Relaxed structures from a DFT study of interstitial Ta in HfZrO4 (P21)

They can include metastable forms and reference structures, such as a clean host or a free molecule. Learned potentials proposed many of the starting structures, and made any amorphous part.

A periodic cell (Hf16O64TaZr16, charge +1), relaxed in DD-RSH-CAM:
97
Lattice="-0.0046 0 10.5321 10.0993 0 5.2652 -0.0023 10.1551 5.266" pbc="T T T"
O 2.277 0.893 1.861
Zr 1.008 2.554 2.54
O 2.479 3.661 3.645
O 5.143 1.203 3.723
O 0.115 1.235 3.842
O 0.153 6.334 3.796
O 0.03 3.818 4.139
O 2.753 0.911 4.387
Hf 3.805 2.497 5.273
Hf 1.201 0.004 5.415
Hf 1.231 5.026 5.394
O 7.225 3.261 5.949
O 2.216 3.368 6.143
O 2.352 8.529 6.114
O 4.912 1.215 6.426
O 4.894 6.305 6.435
O 9.915 1.258 6.463
O 4.894 3.781 6.711
O 7.263 0.72 7.136
O 2.281 0.843 7.091
O 7.236 5.769 7.125
O 2.227 5.87 7.145
Zr 6.264 2.508 7.723
Zr 6.304 7.521 7.745
Zr 1.175 7.577 7.732
Zr 1.172 2.545 7.779
Zr 3.879 9.888 8.015
Zr 3.863 5.074 8.052
Zr 8.893 5.072 8.07
O 7.902 3.254 8.596
O 7.929 8.361 8.623
O 2.82 3.343 8.696
O 2.805 8.293 8.717
O 0.154 1.245 9.113
O 5.208 1.241 9.05
O 0.181 6.322 9.091
O 5.208 6.313 9.091
O 5.264 3.791 9.309
O 0.181 8.872 9.349
O 0.205 3.778 9.39
O 5.204 8.818 9.364
O 2.813 0.799 9.743
O 7.872 0.738 9.764
O 2.848 5.811 9.815
O 7.846 5.864 9.76
Hf 3.91 2.506 10.26
Hf 8.9 2.485 10.388
Hf 3.859 7.554 10.419
Hf 8.944 7.584 10.364
Hf 1.211 0.015 10.715
Hf 6.238 5.044 10.694
Hf 1.206 5.059 10.732
Hf 6.245 10.106 10.678
O 7.299 3.31 11.252
O 7.299 8.386 11.255
O 2.27 8.473 11.299
O 2.344 3.363 11.497
O 4.932 1.213 11.684
O 9.967 1.26 11.727
O 4.913 6.31 11.729
O 9.971 6.331 11.684
O 4.915 3.734 11.952
O 9.938 3.791 12.013
O 4.92 8.843 11.98
O 9.979 8.87 11.961
O 7.352 0.718 12.359
O 7.293 5.836 12.404
O 2.229 5.963 12.378
Zr 6.412 2.433 12.974
Zr 1.196 7.633 13.019
Zr 6.268 7.584 12.997
Ta 3.719 2.389 13.069
Zr 8.932 5.078 13.324
Zr 3.863 10.122 13.295
Zr 8.895 10.105 13.312
Zr 3.804 5.172 13.362
O 7.923 3.35 13.933
O 7.925 8.336 13.88
O 2.849 8.416 13.928
O 5.241 6.315 14.376
O 5.019 3.708 14.522
O 0.197 8.876 14.64
O 5.244 8.863 14.604
O 7.83 0.806 14.995
O 7.884 5.827 15.067
O 2.792 6.01 15.065
Hf 8.907 2.522 15.628
Hf 3.899 7.628 15.649
Hf 8.942 7.578 15.626
Hf 6.214 5.023 15.924
Hf 6.275 10.083 15.944
O 7.31 8.342 16.524
O 9.944 6.341 16.979
O 9.904 3.819 17.218
O 4.994 8.798 17.227
O 9.973 8.884 17.238
Zr 8.96 10.115 18.596

A periodic cell (Hf16O64TaZr16, charge +3, net moment 2 μB), relaxed in DD-RSH-CAM:
97
Lattice="-0.0046 0 10.5321 10.0993 0 5.2652 -0.0023 10.1551 5.266" pbc="T T T"
Zr 1.198 2.559 2.496
Zr 3.86 0.033 2.741
O 2.808 3.327 3.416
O 5.177 1.243 3.82
O 0.168 1.269 3.786
O 0.202 6.319 3.815
O 0.098 3.792 4.062
O 2.782 0.781 4.435
O 7.88 0.787 4.52
O 2.795 5.912 4.608
Hf 3.8 2.464 5.155
Hf 1.116 5.081 5.442
O 2.228 3.381 6.027
O 7.332 3.326 6.132
O 2.219 8.436 6.052
O 4.912 1.249 6.424
O 9.95 1.261 6.472
O 4.833 6.339 6.543
O 4.929 3.77 6.844
O 2.244 0.826 7.066
O 7.275 0.793 7.146
O 2.136 5.85 7.151
O 7.205 5.863 7.242
Zr 1.157 2.527 7.725
Zr 6.242 2.462 7.756
Zr 1.178 7.596 7.761
Zr 6.224 7.622 7.755
Zr 3.758 5.014 7.955
Zr 8.904 5.108 8.081
O 2.783 3.244 8.632
O 7.886 8.38 8.647
O 2.812 8.485 8.637
O 7.617 3.538 8.905
O 5.124 1.23 9.053
O 0.147 1.252 9.088
O 0.055 6.356 9.096
O 0.107 3.791 9.35
O 4.988 6.217 9.308
O 0.137 8.882 9.345
O 5.251 8.884 9.285
O 2.737 0.564 9.649
O 4.967 3.75 9.648
O 7.862 0.803 9.746
O 2.542 6.003 9.683
O 7.941 5.935 9.774
Hf 3.862 7.789 10.335
Hf 3.683 2.135 10.361
Hf 8.979 2.466 10.374
Hf 8.915 7.635 10.379
Hf 6.589 4.742 10.592
Hf 0.92 5.119 10.667
Hf 1.172 10.126 10.686
Hf 6.261 10.143 10.678
Ta 3.806 4.989 10.872
O 2.367 3.525 11.183
O 7.294 8.422 11.303
O 2.235 8.457 11.306
O 7.377 3.133 11.414
O 9.934 1.24 11.7
O 4.95 1.275 11.698
O 9.901 6.361 11.724
O 4.689 6.453 11.908
O 4.921 8.894 11.896
O 9.917 3.804 11.967
O 9.947 8.883 11.979
O 2.376 1.023 12.177
O 5.045 3.924 12.197
O 2.252 5.783 12.307
O 7.245 0.69 12.447
O 7.219 5.805 12.361
Zr 1.21 7.59 13.004
Zr 6.221 7.579 12.991
Zr 6.25 2.49 13.097
Zr 3.838 10.075 13.224
Zr 8.846 5.064 13.332
Zr 8.902 10.118 13.311
Zr 3.9 5.095 13.64
O 2.88 8.288 13.87
O 7.859 8.374 13.92
O 7.834 3.327 13.99
O 5.29 6.354 14.514
O 0.171 8.858 14.602
O 5.213 8.887 14.578
O 5.152 3.783 14.806
O 7.875 5.822 15.108
Hf 8.889 2.496 15.644
Hf 8.863 7.626 15.626
Hf 3.876 7.663 15.674
Hf 1.098 10.098 15.96
Hf 6.259 10.12 15.955
Hf 6.247 5.066 16.063
O 7.223 8.363 16.568
O 9.844 6.362 17.033
O 4.87 8.894 17.215
O 9.945 8.867 17.231
O 9.962 3.799 17.257
Zr 8.904 10.117 18.575

A periodic cell (Hf16O64TaZr16, charge +5), relaxed in DD-RSH-CAM:
97
Lattice="-0.0046 0 10.5321 10.0993 0 5.2652 -0.0023 10.1551 5.266" pbc="T T T"
Zr 1.243 2.257 2.595
O 4.795 1.273 3.434
O 2.696 3.279 3.464
O 2.417 0.778 4.025
O 5.19 3.504 4.581
O 2.359 6.295 4.583
Hf 3.656 2.082 5.062
Hf 1.04 4.998 5.539
O 2.851 3.9 5.838
O 4.715 5.903 5.817
O 5.059 1.075 6.174
O 2.516 8.734 6.188
O 10.082 1.183 6.363
O 7.822 3.528 6.48
O 2.466 1.154 6.637
O 7.578 0.975 6.76
O 0.121 3.741 6.986
O 5.419 3.866 7.187
O 2.15 5.947 7.192
Zr 3.776 4.896 7.744
Zr 3.749 9.956 7.71
Zr 6.42 2.297 7.84
Zr 1.171 2.251 7.928
Zr 1.117 7.482 7.868
Zr 6.391 7.536 7.926
Zr 8.877 4.862 8.033
O 2.696 3.355 8.58
O 4.845 6.459 8.566
O 4.846 1.392 8.688
O 2.68 8.425 8.716
O 9.997 1.124 9.01
O 7.688 8.74 9.04
O 7.513 3.645 9.11
O 0.027 6.136 9.121
O 10.064 6.16 9.117
O 2.379 0.87 9.262
O 5.159 8.939 9.257
O 7.486 1.099 9.415
O 0.04 8.688 9.442
O 7.551 6.255 9.522
O 10.041 3.657 9.625
O 4.827 3.92 10.053
O 2.717 5.887 10.064
Hf 3.667 2.105 10.214
Hf 3.89 7.693 10.213
Hf 8.776 2.313 10.505
Hf 8.89 7.539 10.459
Hf 0.954 4.891 10.624
Hf 6.594 4.892 10.613
Hf 6.39 9.915 10.6
Hf 1.168 9.973 10.616
O 2.472 3.514 11.196
O 5.089 6.288 11.187
O 5.025 1.126 11.395
O 2.571 8.713 11.402
Ta 3.778 4.904 11.526
O 10.03 1.124 11.649
O 7.594 8.615 11.649
O 7.614 3.543 11.732
O 9.847 6.267 11.754
O 2.489 1.079 11.91
O 5.083 8.721 11.912
O 7.501 1.033 12.096
O 0.075 8.764 12.124
O 10.093 8.82 12.051
O 0.198 3.807 12.285
O 7.372 5.994 12.256
O 5 4.042 12.66
O 2.558 5.765 12.665
Zr 3.794 9.978 12.971
Zr 6.323 7.516 13.128
Zr 8.821 9.966 13.212
Zr 6.285 2.394 13.263
Zr 8.777 4.906 13.295
Zr 1.252 7.378 13.291
O 4.837 6.54 13.978
O 2.726 8.539 13.986
O 9.955 1.052 14.295
O 7.631 8.674 14.291
O 7.575 3.627 14.373
Zr 3.774 4.903 14.544
O 5.105 9.042 14.563
O 7.372 1.143 14.688
O 0.153 8.644 14.711
O 10.084 3.537 14.807
O 7.581 6.146 14.861
Hf 3.89 7.72 15.595
Hf 8.75 2.235 15.713
Hf 8.852 7.45 15.788
Hf 1.167 10.023 15.863
Hf 6.385 9.967 15.88
Hf 6.516 4.787 16.063
O 7.631 8.67 16.927
O 10.051 6.256 17.003
O 5.09 8.651 17.164
O 7.454 6.072 17.488
Zr 8.828 9.971 18.359
